Relaxed surfaces of MgAl3 (P4/mmm)

Miller indices refer to the conventional cell with roughly a = 2.9 Å, c = 8.2 Å. A slab's termination, or an adsorbate's site, needn't be the most stable one. Unless it was free, the lattice is the bulk crystal's, which may come from another functional.

A (102) slab (21 Al and 7 Mg atoms), relaxed in r2SCAN:
28
Lattice="2.9078 0 0 0 10.0575 0 0 0 28.6934" pbc="T T F"
Mg 0 6.703 7.082
Al 1.454 4.022 7.217
Al 0 1.618 7.322
Al 1.454 9.294 7.373
Al 1.454 2.405 9.592
Mg 0 5.037 9.592
Al 1.454 7.61 9.674
Al 0 10.019 9.67
Al 1.454 0.723 11.933
Mg 0 3.349 11.99
Al 1.454 5.945 12.044
Al 0 8.353 11.968
Mg 0 1.651 14.347
Al 0 6.68 14.347
Al 1.454 9.092 14.261
Al 1.454 4.267 14.432
Al 1.454 7.414 16.649
Al 0 5.006 16.725
Mg 0 10.01 16.703
Al 1.454 2.579 16.76
Al 0 3.34 19.023
Al 1.454 5.749 19.02
Al 1.454 0.896 19.101
Mg 0 8.322 19.101
Al 1.454 4.065 21.321
Al 0 1.683 21.371
Al 1.454 9.337 21.477
Mg 0 6.656 21.612

A (101) slab (36 Al and 12 Mg atoms), relaxed in r2SCAN:
48
Lattice="2.9078 0 0 0 17.4113 0 0 0 30.7647" pbc="T T F"
Mg 0 17.254 7.061
Al 1.454 5.857 7.842
Al 1.454 14.776 7.957
Al 0 3.691 8.636
Al 0 12.549 8.692
Al 1.454 1.437 9.224
Al 1.454 10.315 9.343
Mg 0 7.775 9.58
Mg 0 16.395 9.951
Al 1.454 5.208 10.527
Al 1.454 13.905 10.687
Al 0 2.878 11.279
Al 0 11.612 11.382
Al 1.454 0.598 11.985
Al 1.454 9.289 11.955
Mg 0 6.79 12.519
Mg 0 15.491 12.722
Al 1.454 4.217 13.258
Al 1.454 12.947 13.379
Al 0 1.9 14.004
Al 0 10.623 14.02
Al 1.454 8.313 14.692
Al 1.454 17.028 14.796
Mg 0 5.796 15.295
Mg 0 14.494 15.47
Al 1.454 3.262 15.969
Al 1.454 11.976 16.073
Al 0 9.667 16.745
Al 0 0.978 16.761
Al 1.454 7.342 17.386
Al 1.454 16.072 17.507
Mg 0 4.799 18.043
Mg 0 13.5 18.245
Al 1.454 2.28 18.779
Al 1.454 11.001 18.809
Al 0 8.678 19.383
Al 0 0 19.486
Al 1.454 6.384 20.078
Al 1.454 15.081 20.238
Mg 0 3.894 20.814
Mg 0 12.515 21.185
Al 1.454 9.974 21.422
Al 1.454 1.441 21.541
Al 0 7.74 22.073
Al 0 16.598 22.129
Al 1.454 5.514 22.808
Al 1.454 14.433 22.923
Mg 0 3.035 23.703

A (110) slab (21 Al and 7 Mg atoms), relaxed in r2SCAN:
28
Lattice="4.1122 0 0 0 8.2057 0 0 0 26.6567" pbc="T T F"
Mg 0 0 6.898
Al 2.056 2.259 7.204
Al 0 4.103 7.213
Al 2.056 5.947 7.204
Mg 2.056 0 9.104
Al 0 2.143 9.207
Al 0 6.062 9.207
Al 2.056 4.103 9.284
Mg 0 0 11.238
Al 2.056 2.145 11.278
Al 0 4.103 11.283
Al 2.056 6.061 11.278
Mg 2.056 0 13.328
Al 0 2.145 13.328
Al 2.056 4.103 13.328
Al 0 6.061 13.328
Mg 0 0 15.419
Al 2.056 2.145 15.379
Al 0 4.103 15.373
Al 2.056 6.061 15.379
Al 0 2.143 17.45
Al 2.056 4.103 17.373
Al 0 6.062 17.45
Mg 2.056 0 17.553
Al 0 4.103 19.444
Al 2.056 2.259 19.453
Al 2.056 5.947 19.453
Mg 0 0 19.759

A (001) slab (6 Al and 2 Mg atoms), relaxed in r2SCAN with the first 4 atoms held:
8
Lattice="2.9078 0 0 0 2.9078 0 0 0 28.5597" pbc="T T F"
Al 1.454 1.454 11.022
Mg 0 0 13.194
Al 1.454 1.454 15.366
Al 0 0 17.297
Al 1.454 1.454 7.234
Al 0 0 9.135
Al 1.454 1.454 19.204
Mg 0 0 21.389

A (103) slab (42 Al and 14 Mg atoms), relaxed in r2SCAN:
56
Lattice="2.9078 0 0 0 23.9525 0 0 0 28.2662" pbc="T T F"
Mg 0 0.231 7.07
Al 1.454 14.446 7.83
Al 1.454 2.605 7.876
Al 0 4.914 8.284
Al 0 16.768 8.27
Al 1.454 7.26 8.629
Al 1.454 19.123 8.629
Mg 0 21.768 8.926
Mg 0 9.872 8.982
Al 1.454 0.374 9.719
Al 1.454 12.354 9.673
Al 0 2.759 10.249
Al 0 14.729 10.227
Al 1.454 5.185 10.656
Al 1.454 17.146 10.654
Mg 0 19.729 11.146
Mg 0 7.76 11.162
Al 1.454 10.257 11.702
Al 1.454 22.245 11.662
Al 0 0.673 12.125
Al 0 12.62 12.094
Al 1.454 3.065 12.602
Al 1.454 15.005 12.564
Mg 0 5.637 13.171
Mg 0 17.602 13.151
Al 1.454 20.164 13.73
Al 1.454 8.18 13.752
Al 0 10.551 14.133
Al 0 22.528 14.133
Al 1.454 0.939 14.537
Al 1.454 12.923 14.514
Mg 0 3.5 15.115
Mg 0 15.465 15.095
Al 1.454 6.098 15.702
Al 1.454 18.038 15.664
Al 0 20.429 16.141
Al 0 8.483 16.172
Al 1.454 10.846 16.565
Al 1.454 22.81 16.604
Mg 0 1.374 17.12
Mg 0 13.342 17.104
Al 1.454 3.957 17.612
Al 1.454 15.918 17.61
Al 0 6.374 18.04
Al 0 18.343 18.017
Al 1.454 20.728 18.548
Al 1.454 8.749 18.593
Mg 0 11.231 19.284
Mg 0 23.287 19.34
Al 1.454 1.98 19.637
Al 1.454 13.843 19.637
Al 0 4.335 19.996
Al 0 16.189 19.982
Al 1.454 6.657 20.436
Al 1.454 18.498 20.39
Mg 0 20.872 21.196
